Relaxed structures: P-4m2 InGaSb2(112) [zincblende (110)] on P4/nmm LaCuOSe(100)

2 cells of InGaSb2(112) on 3 of LaCuOSe(100), with [11-1] along [001]; the film is strained by −2.4% and −3.5% in the plane and +2.3% along its normal. The learned potential PET-MAD placed the film on the substrate, for up to three pairs of terminations. DFT then relaxed up to 6 Å on each side of the interface, with the rest of the substrate held and the rest of the film rigid, and the same atoms of each slab alone.

The interface (27 Cu, 20 Ga, 20 In, 27 La, 27 O, 40 Sb and 27 Se atoms), relaxed in r2SCAN+rVV10:
188
Lattice="0 8.7482 0 -12.1277 0 0 0 0 53.76" pbc="T T F"
Se -10.101 7.376 6.902
Se -6.059 7.376 6.902
Se -2.016 7.376 6.902
O -12.126 3.959 6.966
O -8.083 3.959 6.966
O -4.041 3.959 6.966
La -10.105 2.94 7.145
La -6.062 2.94 7.145
La -2.02 2.94 7.145
Cu -12.121 8.452 7.494
Cu -8.078 8.452 7.494
Cu -4.035 8.452 7.494
La -8.084 5.516 8.832
La -4.042 5.516 8.832
La 0.001 5.516 8.832
O -10.106 4.322 8.931
O -6.063 4.322 8.931
O -2.021 4.322 8.931
Se -12.123 1.455 9.139
Se -8.08 1.455 9.139
Se -4.037 1.455 9.139
Cu -10.1 8.581 9.089
Cu -6.057 8.581 9.089
Cu -2.015 8.581 9.089
O -8.084 4.395 10.981
O -4.042 4.395 10.981
O 0.001 4.395 10.981
La -10.106 3.161 11.06
La -6.063 3.161 11.06
La -2.021 3.161 11.06
Se -10.103 7.193 11.063
Se -6.061 7.193 11.063
Se -2.018 7.193 11.063
Cu -12.123 8.653 11.082
Cu -8.08 8.653 11.082
Cu -4.038 8.653 11.082
Cu -10.106 0 13.044
Cu -6.064 0 13.044
Cu -2.021 0 13.044
Se -8.085 1.47 13.044
Se -4.043 1.47 13.044
Se 0 1.47 13.044
O -10.106 4.374 13.044
O -6.064 4.374 13.044
O -2.021 4.374 13.044
La -8.085 5.61 13.044
La -4.043 5.61 13.044
La 0 5.61 13.044
Cu -8.085 0 15.065
Cu -4.043 0 15.065
Cu 0 0 15.065
La -10.106 3.139 15.065
La -6.064 3.139 15.065
La -2.021 3.139 15.065
O -8.085 4.374 15.065
O -4.043 4.374 15.065
O 0 4.374 15.065
Se -10.106 7.278 15.065
Se -6.064 7.278 15.065
Se -2.021 7.278 15.065
Cu -10.106 0 17.087
Cu -6.064 0 17.087
Cu -2.021 0 17.087
Se -8.085 1.47 17.087
Se -4.043 1.47 17.087
Se 0 1.47 17.087
O -10.106 4.374 17.087
O -6.064 4.374 17.087
O -2.021 4.374 17.087
La -8.085 5.61 17.087
La -4.043 5.61 17.087
La 0 5.61 17.087
Se -10.105 7.238 19.044
La -10.115 3.136 19.088
La -6.059 3.135 19.073
La -2.014 3.145 19.103
O -8.086 4.366 19.101
O -4.032 4.38 19.119
O -0.007 4.382 19.121
Se -6.072 7.245 19.089
Cu -12.111 8.735 19.117
Cu -8.102 8.723 19.11
Cu -4.057 8.71 19.055
Se -2.016 7.281 19.155
Cu -6.039 0.019 20.999
Se -8.087 1.548 21.041
Cu -10.171 8.642 21.021
Se -3.995 1.41 21.118
Se -12.125 1.504 21.117
O -10.114 4.333 21.135
O -6.051 4.345 21.1
O -2.024 4.345 21.162
La -8.091 5.534 21.202
La -12.12 5.567 21.228
La -4.042 5.581 21.196
Cu -1.96 8.68 21.211
Cu -8.083 8.467 22.518
Cu -12.081 8.496 22.811
La -6.051 3.069 23.004
O -4.058 4.144 23.021
La -2.042 3.134 23.115
La -10.099 3.164 23.125
O -8.034 4.106 23.129
O -0.045 4.16 23.128
Se -10.039 7.265 23.059
Se -6.092 7.306 23.092
Cu -4.008 8.654 23.067
Se -1.99 7.316 23.384
Sb -11.235 1.043 25.556
Sb -4.62 1.058 25.55
In -0.437 7.291 25.723
Sb -10.701 5.178 25.816
Sb -4.209 5.11 25.87
In -5.926 7.326 25.856
Ga -5.829 3.194 26.554
Ga -0.054 3.22 26.662
In -9.541 0.877 27.85
Sb -7.788 7.449 28.041
In -3.37 0.921 28.101
Sb -7.963 3.202 28.056
Ga -9.456 5.418 28.12
Sb -1.786 7.403 28.231
Sb -1.942 3.262 28.405
Ga -3.466 5.403 28.381
Sb -10.776 0.815 30.438
In -6.491 3.054 30.445
Sb -10.893 5.41 30.36
Ga -6.488 7.566 30.402
Sb -4.834 0.847 30.502
Sb -5.015 5.399 30.467
Ga -0.32 7.534 30.453
In -0.228 3.066 30.573
Ga -9.434 0.93 32.746
Ga -3.37 0.93 32.746
In -9.481 5.306 32.747
In -3.418 5.306 32.747
Sb -7.891 7.558 32.655
Sb -1.827 7.558 32.655
Sb -7.893 3.05 32.839
Sb -1.829 3.05 32.839
Sb -10.923 0.962 34.948
Sb -4.859 0.962 34.948
Ga -6.402 3.082 35.039
Ga -0.338 3.082 35.039
In -6.449 7.457 35.04
In -0.386 7.457 35.04
Sb -10.925 5.202 35.131
Sb -4.861 5.202 35.131
Sb -7.891 3.113 37.24
Sb -1.827 3.113 37.24
In -9.481 0.861 37.333
In -3.418 0.861 37.333
Ga -9.434 5.234 37.332
Ga -3.37 5.234 37.332
Sb -7.893 7.353 37.424
Sb -1.829 7.353 37.424
Sb -10.923 5.265 39.533
Sb -4.859 5.265 39.533
In -6.449 3.012 39.626
In -0.386 3.012 39.626
Ga -6.402 7.385 39.624
Ga -0.338 7.385 39.624
Sb -10.925 0.757 39.717
Sb -4.861 0.757 39.717
Sb -7.891 7.417 41.826
Sb -1.827 7.417 41.826
Ga -9.434 0.789 41.917
Ga -3.37 0.789 41.917
In -9.481 5.164 41.918
In -3.418 5.164 41.918
Sb -7.893 2.908 42.01
Sb -1.829 2.908 42.01
Sb -10.965 0.845 44.068
Sb -4.901 0.845 44.068
Ga -6.455 2.959 44.272
Ga -0.391 2.959 44.272
Sb -10.975 5.088 44.257
Sb -4.911 5.088 44.257
In -6.543 7.349 44.319
In -0.479 7.349 44.319
In -9.01 0.796 46.017
In -2.946 0.796 46.017
Ga -8.993 5.115 45.958
Ga -2.93 5.115 45.958
Sb -7.566 3.06 46.703
Sb -1.502 3.06 46.703
Sb -7.778 7.221 46.891
Sb -1.714 7.221 46.891

The strained slab of P-4m2 InGaSb2(112) [zincblende (110)] alone (20 Ga, 20 In and 40 Sb atoms), relaxed in r2SCAN+rVV10:
80
Lattice="0 8.7482 0 -12.1277 0 0 0 0 34.56" pbc="T T F"
Sb -10.791 1.078 6.554
Sb -4.727 1.078 6.554
Sb -10.534 5.206 6.758
Sb -4.47 5.206 6.758
In -11.986 7.477 7.433
In -5.921 7.477 7.433
Ga -11.997 3.179 7.531
Ga -5.933 3.179 7.531
In -9.507 0.936 9.085
In -3.443 0.936 9.085
Ga -9.45 5.34 9.201
Ga -3.386 5.34 9.201
Sb -7.899 3.205 9.254
Sb -1.835 3.206 9.254
Sb -7.874 7.444 9.4
Sb -1.81 7.444 9.4
Sb -10.905 5.372 11.447
Sb -4.842 5.372 11.447
Sb -10.842 0.85 11.589
Sb -4.778 0.85 11.589
In -6.396 3.086 11.601
In -0.332 3.086 11.601
Ga -6.371 7.509 11.591
Ga -0.307 7.509 11.591
Ga -9.418 0.91 13.85
Ga -3.354 0.91 13.85
Sb -7.875 7.538 13.758
Sb -1.811 7.538 13.758
Sb -7.877 3.03 13.942
Sb -1.813 3.03 13.942
In -9.465 5.286 13.851
In -3.401 5.286 13.851
Sb -10.907 0.942 16.051
Sb -4.843 0.942 16.051
Ga -6.386 3.062 16.142
Ga -0.322 3.062 16.142
In -6.433 7.437 16.144
In -0.37 7.437 16.144
Sb -10.909 5.181 16.235
Sb -4.845 5.181 16.235
Sb -7.875 3.093 18.344
Sb -1.811 3.093 18.344
In -9.465 0.841 18.436
In -3.401 0.841 18.436
Ga -9.418 5.214 18.435
Ga -3.354 5.214 18.435
Sb -7.877 7.333 18.528
Sb -1.813 7.333 18.528
Sb -10.907 5.245 20.637
Sb -4.843 5.245 20.637
In -6.433 2.992 20.729
In -0.37 2.992 20.729
Ga -6.386 7.365 20.728
Ga -0.322 7.365 20.728
Sb -10.909 0.737 20.82
Sb -4.845 0.737 20.82
Sb -7.875 7.397 22.929
Sb -1.811 7.397 22.929
Ga -9.418 0.769 23.021
Ga -3.354 0.769 23.021
In -9.465 5.144 23.022
In -3.401 5.144 23.022
Sb -7.877 2.888 23.113
Sb -1.813 2.888 23.113
Sb -10.949 0.825 25.171
Sb -4.885 0.825 25.171
Ga -6.439 2.939 25.376
Ga -0.375 2.939 25.376
Sb -10.958 5.068 25.36
Sb -4.895 5.068 25.36
In -6.526 7.329 25.422
In -0.463 7.329 25.422
In -8.994 0.777 27.12
In -2.93 0.777 27.12
Ga -8.977 5.095 27.061
Ga -2.913 5.095 27.061
Sb -7.549 3.04 27.806
Sb -1.486 3.04 27.806
Sb -7.761 7.201 27.995
Sb -1.698 7.201 27.995
